Relaxed structures from a DFT study of ClF3 adsorbed on β-Si3N4(0001) with 6.0 F and 6.0 NH per nm²

They can include metastable forms and reference structures, such as a clean host or a free molecule. Learned potentials proposed many of the starting structures, and made any amorphous part.

A slab (ClF12H27N60Si45), relaxed in r2SCAN+rVV10 with the first 60 atoms held:
145
Lattice="13.1581 0 0 -6.5791 11.3953 0 0 0 29" pbc="T T F"
H 10.907 0.976 5
H 6.859 1.361 5
H 1.971 1.461 5
H 4.328 4.775 5
H 0.28 5.159 5
H 8.55 5.26 5
H -2.251 8.573 5
H 6.859 8.957 5
H 1.971 9.058 5
H 4.546 1.866 5.36
H -0.657 2.727 5.36
H 9.268 3.005 5.359
H -2.033 5.664 5.36
H 5.922 6.525 5.36
H 2.689 6.803 5.359
H 4.546 9.463 5.36
H -0.657 10.323 5.36
H -3.89 10.602 5.359
N 8.772 0 6.197
Si 10.487 0.212 6.197
Si 7.731 1.379 6.197
Si 1.52 2.207 6.197
N -0.203 2.392 6.197
N 4.609 2.426 6.197
N 8.752 2.779 6.197
N 2.193 3.798 6.197
Si 3.908 4.011 6.197
Si 1.152 5.177 6.197
Si 8.099 6.006 6.197
N -1.97 6.225 6.197
N 6.376 6.191 6.197
N 2.173 6.577 6.197
N -4.386 7.597 6.197
Si -2.672 7.809 6.197
Si 7.731 8.975 6.197
Si 1.52 9.804 6.197
N -0.203 9.989 6.197
N 4.609 10.023 6.197
N -4.406 10.375 6.197
N 4.386 0 7.649
N 10.985 1.02 7.649
N 1.97 1.372 7.649
N 6.782 1.406 7.649
Si 5.059 1.591 7.649
Si -1.152 2.42 7.649
Si 9.251 3.586 7.649
N -2.193 3.799 7.649
N 4.406 4.818 7.649
N 0.203 5.205 7.649
N 8.549 5.171 7.649
Si -1.52 5.389 7.649
Si 5.427 6.218 7.649
Si 2.672 7.384 7.649
N 4.386 7.597 7.649
N -2.173 8.617 7.649
N 1.97 8.969 7.649
N 6.782 9.003 7.649
Si 5.059 9.188 7.649
Si -1.152 10.017 7.649
Si -3.908 11.183 7.649
N 8.771 -0.001 9.104
Si 10.487 0.201 9.092
Si 7.739 1.385 9.093
Si 1.51 2.209 9.093
N -0.218 2.385 9.104
N 4.62 2.417 9.102
N 8.755 2.794 9.103
N 2.193 3.797 9.106
Si 3.91 4.001 9.093
Si 1.161 5.184 9.092
Si 8.089 6.011 9.092
N -1.958 6.214 9.103
N 6.36 6.186 9.105
N 2.177 6.593 9.105
N -4.386 7.599 9.105
Si -2.669 7.8 9.094
Si 7.739 8.985 9.094
Si 1.508 9.807 9.094
N -0.219 9.982 9.104
N 4.621 10.012 9.105
N -4.405 10.393 9.103
N 10.948 1.026 10.536
N 1.989 1.395 10.542
N 6.794 1.375 10.538
N 4.371 4.825 10.539
N 0.215 5.169 10.536
N 8.572 5.198 10.536
N -2.203 8.62 10.539
N 1.987 8.995 10.541
N 6.796 8.98 10.541
Si 5.077 1.585 10.564
Si -1.168 2.405 10.566
Si 9.243 3.604 10.567
Si -1.502 5.384 10.567
Si 5.416 6.205 10.572
Si 2.664 7.403 10.573
Si 5.079 9.188 10.573
Si -1.162 10.002 10.572
Si -3.912 11.195 10.57
N 10.964 3.798 10.664
N 4.386 7.599 10.674
N -2.193 11.394 10.657
N -0.15 2.361 11.942
N 4.606 2.49 11.939
N 8.694 2.746 11.942
N 6.438 6.152 11.946
N -1.969 6.287 11.943
N 2.111 6.541 11.947
N 4.609 10.098 11.947
Si 10.461 0.231 11.982
Si 7.728 1.357 11.983
Si 1.533 2.223 11.977
Si 3.888 4.021 11.981
Si 1.149 5.15 11.982
Si 8.125 6.017 11.981
Si -2.688 7.818 11.983
Si 7.736 8.952 11.984
Si 1.536 9.819 11.986
N -0.149 9.965 11.951
N -4.448 10.337 11.951
N 8.769 0.002 12.137
N 2.193 3.796 12.137
N -4.383 7.596 12.134
H 4.652 1.944 12.789
H -0.618 2.601 12.807
H 9.127 3.037 12.809
H -1.938 5.766 12.81
H 5.974 6.402 12.811
H 2.543 6.832 12.815
H 4.631 9.573 12.812
H -0.618 10.258 12.803
H -3.892 10.539 12.777
F 10.924 1.074 13.254
F 1.988 1.415 13.286
F 6.782 1.358 13.266
F 4.35 4.852 13.261
F 0.191 5.125 13.256
F 8.622 5.196 13.254
F -2.223 8.636 13.264
F 6.772 8.926 13.255
F 2.042 8.997 13.255
F -2.26 11.372 13.924
Cl 3.791 1.038 15.227
F 5.082 0.54 16.047
F 3.38 2.029 16.542

A slab (ClF12H27N60Si45), relaxed in r2SCAN+rVV10 with the first 60 atoms held:
145
Lattice="13.1581 0 0 -6.5791 11.3953 0 0 0 29" pbc="T T F"
H 10.907 0.976 5
H 6.859 1.361 5
H 1.971 1.461 5
H 4.328 4.775 5
H 0.28 5.159 5
H 8.55 5.26 5
H -2.251 8.573 5
H 6.859 8.957 5
H 1.971 9.058 5
H 4.546 1.866 5.36
H -0.657 2.727 5.36
H 9.268 3.005 5.359
H -2.033 5.664 5.36
H 5.922 6.525 5.36
H 2.689 6.803 5.359
H 4.546 9.463 5.36
H -0.657 10.323 5.36
H -3.89 10.602 5.359
N 8.772 0 6.197
Si 10.487 0.212 6.197
Si 7.731 1.379 6.197
Si 1.52 2.207 6.197
N -0.203 2.392 6.197
N 4.609 2.426 6.197
N 8.752 2.779 6.197
N 2.193 3.798 6.197
Si 3.908 4.011 6.197
Si 1.152 5.177 6.197
Si 8.099 6.006 6.197
N -1.97 6.225 6.197
N 6.376 6.191 6.197
N 2.173 6.577 6.197
N -4.386 7.597 6.197
Si -2.672 7.809 6.197
Si 7.731 8.975 6.197
Si 1.52 9.804 6.197
N -0.203 9.989 6.197
N 4.609 10.023 6.197
N -4.406 10.375 6.197
N 4.386 0 7.649
N 10.985 1.02 7.649
N 1.97 1.372 7.649
N 6.782 1.406 7.649
Si 5.059 1.591 7.649
Si -1.152 2.42 7.649
Si 9.251 3.586 7.649
N -2.193 3.799 7.649
N 4.406 4.818 7.649
N 0.203 5.205 7.649
N 8.549 5.171 7.649
Si -1.52 5.389 7.649
Si 5.427 6.218 7.649
Si 2.672 7.384 7.649
N 4.386 7.597 7.649
N -2.173 8.617 7.649
N 1.97 8.969 7.649
N 6.782 9.003 7.649
Si 5.059 9.188 7.649
Si -1.152 10.017 7.649
Si -3.908 11.183 7.649
N 8.77 0 9.106
Si 10.487 0.201 9.092
Si 7.738 1.386 9.093
Si 1.51 2.21 9.094
N -0.219 2.386 9.104
N 4.623 2.416 9.101
N 8.754 2.795 9.103
N 2.194 3.798 9.105
Si 3.911 3.999 9.093
Si 1.161 5.184 9.092
Si 8.088 6.011 9.092
N -1.958 6.215 9.103
N 6.36 6.186 9.105
N 2.178 6.592 9.105
N -4.386 7.598 9.104
Si -2.67 7.8 9.093
Si 7.738 8.984 9.094
Si 1.508 9.807 9.093
N -0.219 9.984 9.104
N 4.62 10.012 9.105
N -4.405 10.392 9.104
N 10.947 1.027 10.537
N 1.987 1.396 10.54
N 6.792 1.382 10.542
N 4.38 4.817 10.541
N 0.215 5.171 10.536
N 8.572 5.199 10.536
N -2.206 8.622 10.538
N 1.989 8.996 10.54
N 6.795 8.976 10.541
Si 5.072 1.587 10.566
Si -1.166 2.405 10.568
Si 9.246 3.607 10.566
Si -1.501 5.386 10.567
Si 5.418 6.203 10.573
Si 2.664 7.402 10.572
Si 5.078 9.186 10.573
Si -1.165 10.004 10.57
Si -3.916 11.198 10.572
N 4.384 0 10.659
N -2.193 3.799 10.665
N 4.386 7.596 10.675
N -0.15 2.356 11.945
N 4.589 2.48 11.945
N 8.698 2.749 11.942
N 6.439 6.152 11.947
N -1.97 6.29 11.942
N 2.11 6.542 11.947
N -0.149 9.964 11.947
N 4.608 10.096 11.947
Si 10.463 0.229 11.982
Si 7.735 1.361 11.979
Si 1.535 2.218 11.983
Si 3.882 4.019 11.982
Si 1.147 5.15 11.982
Si 8.127 6.019 11.982
Si -2.69 7.821 11.984
Si 7.734 8.953 11.986
Si 1.535 9.818 11.983
N -4.457 10.341 11.952
N 8.768 0.003 12.137
N 2.189 3.797 12.135
N -4.384 7.598 12.135
H 4.428 1.873 12.742
H -0.617 2.596 12.811
H 9.14 3.034 12.807
H -1.935 5.77 12.81
H 5.975 6.4 12.812
H 2.551 6.824 12.813
H 4.637 9.574 12.813
H -0.63 10.234 12.799
H -3.96 10.593 12.801
F 10.921 1.071 13.257
F 2.024 1.412 13.267
F 6.808 1.373 13.286
F 4.345 4.859 13.257
F 0.188 5.129 13.255
F 8.625 5.196 13.254
F -2.22 8.637 13.265
F 6.769 8.925 13.255
F 2.036 9 13.258
F -2.138 11.388 13.915
Cl 5.05 0.915 15.288
F 3.753 0.41 16.095
F 5.535 1.767 16.672

A slab (ClF12H27N60Si45), relaxed in r2SCAN+rVV10 with the first 60 atoms held:
145
Lattice="13.1581 0 0 -6.5791 11.3953 0 0 0 29" pbc="T T F"
H 10.907 0.976 5
H 6.859 1.361 5
H 1.971 1.461 5
H 4.328 4.775 5
H 0.28 5.159 5
H 8.55 5.26 5
H -2.251 8.573 5
H 6.859 8.957 5
H 1.971 9.058 5
H 4.546 1.866 5.36
H -0.657 2.727 5.36
H 9.268 3.005 5.359
H -2.033 5.664 5.36
H 5.922 6.525 5.36
H 2.689 6.803 5.359
H 4.546 9.463 5.36
H -0.657 10.323 5.36
H -3.89 10.602 5.359
N 8.772 0 6.197
Si 10.487 0.212 6.197
Si 7.731 1.379 6.197
Si 1.52 2.207 6.197
N -0.203 2.392 6.197
N 4.609 2.426 6.197
N 8.752 2.779 6.197
N 2.193 3.798 6.197
Si 3.908 4.011 6.197
Si 1.152 5.177 6.197
Si 8.099 6.006 6.197
N -1.97 6.225 6.197
N 6.376 6.191 6.197
N 2.173 6.577 6.197
N -4.386 7.597 6.197
Si -2.672 7.809 6.197
Si 7.731 8.975 6.197
Si 1.52 9.804 6.197
N -0.203 9.989 6.197
N 4.609 10.023 6.197
N -4.406 10.375 6.197
N 4.386 0 7.649
N 10.985 1.02 7.649
N 1.97 1.372 7.649
N 6.782 1.406 7.649
Si 5.059 1.591 7.649
Si -1.152 2.42 7.649
Si 9.251 3.586 7.649
N -2.193 3.799 7.649
N 4.406 4.818 7.649
N 0.203 5.205 7.649
N 8.549 5.171 7.649
Si -1.52 5.389 7.649
Si 5.427 6.218 7.649
Si 2.672 7.384 7.649
N 4.386 7.597 7.649
N -2.173 8.617 7.649
N 1.97 8.969 7.649
N 6.782 9.003 7.649
Si 5.059 9.188 7.649
Si -1.152 10.017 7.649
Si -3.908 11.183 7.649
N 8.771 -0.001 9.104
Si 10.487 0.201 9.092
Si 7.739 1.385 9.093
Si 1.51 2.209 9.093
N -0.218 2.385 9.104
N 4.62 2.417 9.102
N 8.755 2.794 9.103
N 2.193 3.797 9.106
Si 3.91 4 9.093
Si 1.161 5.184 9.092
Si 8.088 6.011 9.092
N -1.958 6.215 9.103
N 6.36 6.186 9.105
N 2.177 6.593 9.105
N -4.386 7.599 9.105
Si -2.669 7.8 9.093
Si 7.739 8.985 9.094
Si 1.508 9.807 9.094
N -0.219 9.982 9.104
N 4.621 10.012 9.105
N -4.405 10.393 9.103
N 10.948 1.027 10.536
N 1.988 1.394 10.542
N 6.794 1.375 10.538
N 4.371 4.824 10.539
N 0.215 5.169 10.536
N 8.572 5.198 10.536
N -2.203 8.62 10.539
N 1.987 8.995 10.541
N 6.797 8.98 10.542
Si 5.077 1.585 10.565
Si -1.169 2.406 10.565
Si 9.243 3.604 10.567
Si -1.502 5.385 10.567
Si 5.416 6.205 10.572
Si 2.664 7.403 10.572
Si 5.079 9.188 10.573
Si -1.162 10.002 10.572
Si -3.911 11.196 10.57
N 10.964 3.798 10.663
N 4.387 7.599 10.674
N -2.193 11.394 10.657
N -0.151 2.362 11.941
N 4.606 2.49 11.94
N 8.694 2.746 11.942
N 6.437 6.152 11.946
N -1.968 6.288 11.943
N 2.111 6.541 11.946
N 4.61 10.098 11.947
Si 10.461 0.231 11.982
Si 7.729 1.357 11.983
Si 1.532 2.224 11.976
Si 3.888 4.021 11.982
Si 1.148 5.15 11.982
Si 8.125 6.018 11.981
Si -2.688 7.818 11.983
Si 7.737 8.952 11.984
Si 1.537 9.819 11.985
N -0.148 9.964 11.951
N -4.447 10.337 11.951
N 8.769 0.002 12.136
N 2.193 3.796 12.137
N -4.383 7.596 12.134
H 4.647 1.942 12.791
H -0.618 2.601 12.807
H 9.125 3.038 12.81
H -1.937 5.767 12.81
H 5.974 6.402 12.811
H 2.542 6.832 12.815
H 4.631 9.573 12.812
H -0.616 10.259 12.803
H -3.886 10.535 12.774
F 10.925 1.073 13.254
F 1.982 1.414 13.285
F 6.784 1.358 13.266
F 4.349 4.852 13.262
F 0.191 5.125 13.257
F 8.622 5.196 13.255
F -2.224 8.638 13.264
F 6.773 8.927 13.255
F 2.043 8.997 13.255
F -2.26 11.391 13.937
Cl 3.705 0.991 15.258
F 4.965 0.482 16.12
F 3.208 1.915 16.591

A slab (ClF12H27N60Si45), relaxed in r2SCAN+rVV10 with the first 60 atoms held:
145
Lattice="13.1581 0 0 -6.5791 11.3953 0 0 0 29" pbc="T T F"
H 10.907 0.976 5
H 6.859 1.361 5
H 1.971 1.461 5
H 4.328 4.775 5
H 0.28 5.159 5
H 8.55 5.26 5
H -2.251 8.573 5
H 6.859 8.957 5
H 1.971 9.058 5
H 4.546 1.866 5.36
H -0.657 2.727 5.36
H 9.268 3.005 5.359
H -2.033 5.664 5.36
H 5.922 6.525 5.36
H 2.689 6.803 5.359
H 4.546 9.463 5.36
H -0.657 10.323 5.36
H -3.89 10.602 5.359
N 8.772 0 6.197
Si 10.487 0.212 6.197
Si 7.731 1.379 6.197
Si 1.52 2.207 6.197
N -0.203 2.392 6.197
N 4.609 2.426 6.197
N 8.752 2.779 6.197
N 2.193 3.798 6.197
Si 3.908 4.011 6.197
Si 1.152 5.177 6.197
Si 8.099 6.006 6.197
N -1.97 6.225 6.197
N 6.376 6.191 6.197
N 2.173 6.577 6.197
N -4.386 7.597 6.197
Si -2.672 7.809 6.197
Si 7.731 8.975 6.197
Si 1.52 9.804 6.197
N -0.203 9.989 6.197
N 4.609 10.023 6.197
N -4.406 10.375 6.197
N 4.386 0 7.649
N 10.985 1.02 7.649
N 1.97 1.372 7.649
N 6.782 1.406 7.649
Si 5.059 1.591 7.649
Si -1.152 2.42 7.649
Si 9.251 3.586 7.649
N -2.193 3.799 7.649
N 4.406 4.818 7.649
N 0.203 5.205 7.649
N 8.549 5.171 7.649
Si -1.52 5.389 7.649
Si 5.427 6.218 7.649
Si 2.672 7.384 7.649
N 4.386 7.597 7.649
N -2.173 8.617 7.649
N 1.97 8.969 7.649
N 6.782 9.003 7.649
Si 5.059 9.188 7.649
Si -1.152 10.017 7.649
Si -3.908 11.183 7.649
N 8.771 -0.001 9.104
Si 10.487 0.201 9.092
Si 7.738 1.385 9.093
Si 1.509 2.209 9.093
N -0.218 2.386 9.104
N 4.621 2.415 9.104
N 8.755 2.794 9.103
N 2.193 3.797 9.106
Si 3.911 3.999 9.093
Si 1.161 5.183 9.092
Si 8.088 6.011 9.092
N -1.957 6.215 9.104
N 6.36 6.186 9.105
N 2.178 6.592 9.105
N -4.386 7.599 9.106
Si -2.669 7.8 9.093
Si 7.739 8.984 9.093
Si 1.508 9.807 9.094
N -0.219 9.982 9.104
N 4.621 10.012 9.105
N -4.405 10.393 9.1
N 10.949 1.026 10.536
N 1.986 1.392 10.542
N 6.794 1.376 10.538
N 4.373 4.821 10.54
N 0.216 5.169 10.537
N 8.572 5.198 10.536
N -2.202 8.62 10.54
N 1.987 8.994 10.541
N 6.796 8.982 10.541
Si 5.077 1.586 10.57
Si -1.167 2.405 10.566
Si 9.244 3.604 10.567
Si -1.5 5.385 10.568
Si 5.415 6.203 10.572
Si 2.664 7.402 10.573
Si 5.077 9.187 10.573
Si -1.161 10.002 10.572
Si -3.91 11.197 10.564
N -2.193 3.799 10.665
N 4.386 7.598 10.674
N -2.192 11.393 10.658
N -0.15 2.359 11.943
N 4.603 2.485 11.948
N 8.696 2.746 11.941
N 6.438 6.153 11.947
N -1.965 6.289 11.945
N 2.11 6.54 11.947
N 4.611 10.098 11.947
N -4.441 10.33 11.944
Si 10.461 0.23 11.982
Si 7.73 1.357 11.984
Si 1.533 2.22 11.979
Si 3.888 4.017 11.984
Si 1.149 5.148 11.982
Si 8.124 6.015 11.982
Si -2.689 7.817 11.982
Si 7.737 8.95 11.982
Si 1.537 9.818 11.986
N -0.149 9.963 11.952
N 8.77 0.001 12.134
N 2.192 3.793 12.137
N -4.383 7.594 12.136
H -3.826 10.486 12.734
H 4.61 1.935 12.801
H -0.618 2.6 12.807
H 9.129 3.036 12.809
H -1.94 5.764 12.811
H 5.972 6.394 12.813
H 2.548 6.826 12.813
H 4.628 9.571 12.812
H -0.616 10.266 12.801
F 10.925 1.073 13.254
F 1.988 1.411 13.286
F 6.788 1.356 13.264
F 4.345 4.86 13.258
F 0.191 5.124 13.257
F 8.622 5.195 13.255
F -2.238 8.647 13.267
F 6.778 8.932 13.257
F 2.044 8.996 13.255
F 4.374 0.051 13.93
Cl 3.203 0 15.247
F -2.319 10.481 16.043
F -4.426 11.274 16.573

A slab (ClF12H27N60Si45), relaxed in r2SCAN+rVV10 with the first 60 atoms held:
145
Lattice="13.1581 0 0 -6.5791 11.3953 0 0 0 29" pbc="T T F"
H 10.907 0.976 5
H 6.859 1.361 5
H 1.971 1.461 5
H 4.328 4.775 5
H 0.28 5.159 5
H 8.55 5.26 5
H -2.251 8.573 5
H 6.859 8.957 5
H 1.971 9.058 5
H 4.546 1.866 5.36
H -0.657 2.727 5.36
H 9.268 3.005 5.359
H -2.033 5.664 5.36
H 5.922 6.525 5.36
H 2.689 6.803 5.359
H 4.546 9.463 5.36
H -0.657 10.323 5.36
H -3.89 10.602 5.359
N 8.772 0 6.197
Si 10.487 0.212 6.197
Si 7.731 1.379 6.197
Si 1.52 2.207 6.197
N -0.203 2.392 6.197
N 4.609 2.426 6.197
N 8.752 2.779 6.197
N 2.193 3.798 6.197
Si 3.908 4.011 6.197
Si 1.152 5.177 6.197
Si 8.099 6.006 6.197
N -1.97 6.225 6.197
N 6.376 6.191 6.197
N 2.173 6.577 6.197
N -4.386 7.597 6.197
Si -2.672 7.809 6.197
Si 7.731 8.975 6.197
Si 1.52 9.804 6.197
N -0.203 9.989 6.197
N 4.609 10.023 6.197
N -4.406 10.375 6.197
N 4.386 0 7.649
N 10.985 1.02 7.649
N 1.97 1.372 7.649
N 6.782 1.406 7.649
Si 5.059 1.591 7.649
Si -1.152 2.42 7.649
Si 9.251 3.586 7.649
N -2.193 3.799 7.649
N 4.406 4.818 7.649
N 0.203 5.205 7.649
N 8.549 5.171 7.649
Si -1.52 5.389 7.649
Si 5.427 6.218 7.649
Si 2.672 7.384 7.649
N 4.386 7.597 7.649
N -2.173 8.617 7.649
N 1.97 8.969 7.649
N 6.782 9.003 7.649
Si 5.059 9.188 7.649
Si -1.152 10.017 7.649
Si -3.908 11.183 7.649
N 8.769 0 9.1
Si 10.491 0.196 9.091
Si 7.735 1.385 9.093
Si 1.51 2.219 9.085
N -0.216 2.394 9.1
N 4.614 2.412 9.103
N 8.752 2.795 9.105
N 2.192 3.806 9.086
Si 3.91 4 9.09
Si 1.16 5.193 9.09
Si 8.094 6.018 9.089
N -1.964 6.217 9.086
N 6.365 6.183 9.101
N 2.181 6.596 9.106
N -4.389 7.606 9.079
Si -2.664 7.807 9.129
Si 7.728 8.992 9.128
Si 1.498 9.806 9.093
N -0.23 9.979 9.118
N 4.627 10.01 9.112
N -4.403 10.392 9.092
N 10.937 1.054 10.522
N 2.006 1.423 10.525
N 6.777 1.362 10.531
N 4.363 4.827 10.529
N 0.215 5.174 10.53
N 8.604 5.216 10.522
N 2.017 9.004 10.529
Si 5.052 1.565 10.57
Si -1.164 2.426 10.566
Si 9.254 3.613 10.567
N -2.188 3.813 10.649
Si -1.511 5.412 10.557
Si 5.432 6.199 10.579
Si 2.69 7.406 10.571
N -2.222 8.577 10.59
N 6.824 8.99 10.58
Si 5.111 9.179 10.596
Si -1.204 9.968 10.603
Si -3.945 11.191 10.565
N 4.404 7.591 10.666
N -2.22 11.381 10.665
N -0.143 2.369 11.934
N 4.594 2.488 11.936
N 8.682 2.751 11.927
N 6.454 6.035 11.927
N -1.938 6.32 11.912
N 2.119 6.553 11.938
N -0.117 9.958 11.931
N 4.564 10.125 11.919
N -4.638 10.438 11.908
Si 10.447 0.264 11.975
Si 7.712 1.363 11.984
Si 1.545 2.234 11.979
Si 3.885 4.028 11.983
Si 1.152 5.162 11.981
Si 8.153 6.042 11.992
Si 1.566 9.829 11.977
N 8.762 0.024 12.123
N 2.192 3.811 12.108
N 8.745 7.606 12.137
Si 7.703 8.964 12.344
Si -2.715 7.812 12.413
H 4.677 1.992 12.816
H -0.618 2.531 12.815
H 8.97 3.152 12.813
H -1.724 5.812 12.766
H 6.006 6.295 12.8
H 2.499 6.88 12.819
H 4.705 9.652 12.805
H -0.605 10.038 12.816
H -4.26 10.836 12.764
F 6.235 8.496 12.911
F -2.41 9.343 12.915
F 10.931 1.097 13.238
F 8.669 5.145 13.202
F 2.057 9.005 13.243
F 2.034 1.44 13.263
F 6.758 1.371 13.253
F 4.347 4.856 13.254
F 0.208 5.146 13.257
F -2.526 7.327 13.97
F -5.083 9.312 13.954
Cl 7.601 7.45 15.45
F 7.278 6.15 16.424
